Relaxed structures: BaSrAl4S4Se4

In BaSrAl4S4Se4, every S atom was replaced by O or Te. Each began in the structure of BaSrAl4S4Se4, and the atoms and the lattice relaxed within its symmetry.

BaSrAl4S4Se4 (C222), relaxed in HSE06 (VASP):
{"group": "C222", "cell": {"a": 6.083, "b": 11.022, "c": 11.078}, "sites": [["Al", "8l", 0.0079, 0.2604, 0.2567], ["Ba", "2a", 0, 0, 0], ["S", "8l", 0.2315, 0.0949, 0.2567], ["Se", "4k", 0.25, 0.25, 0.5807], ["Se", "4k", 0.25, 0.25, 0.9069], ["Sr", "2d", 0, 0, 0.5]]}

BaSrAl4O4Se4 (C222), unstable to distortion according to a learned potential, relaxed in PBEsol (GPAW):
{"group": "C222", "cell": {"a": 5.814, "b": 10.519, "c": 10.13}, "sites": [["Al", "8l", 0.0375, 0.2661, 0.2551], ["Ba", "2a", 0, 0, 0], ["O", "8l", 0.2209, 0.1272, 0.2545], ["Se", "4k", 0.25, 0.25, 0.5739], ["Se", "4k", 0.25, 0.25, 0.916], ["Sr", "2d", 0, 0, 0.5]]}

BaSrAl4O4Se4 (C222), unstable to distortion according to a learned potential, relaxed in r2SCAN (VASP):
{"group": "C222", "cell": {"a": 5.782, "b": 10.523, "c": 10.492}, "sites": [["Al", "8l", 0.0372, 0.2646, 0.2559], ["Ba", "2a", 0, 0, 0], ["O", "8l", 0.2239, 0.129, 0.2556], ["Se", "4k", 0.25, 0.25, 0.5795], ["Se", "4k", 0.25, 0.25, 0.9093], ["Sr", "2d", 0, 0, 0.5]]}
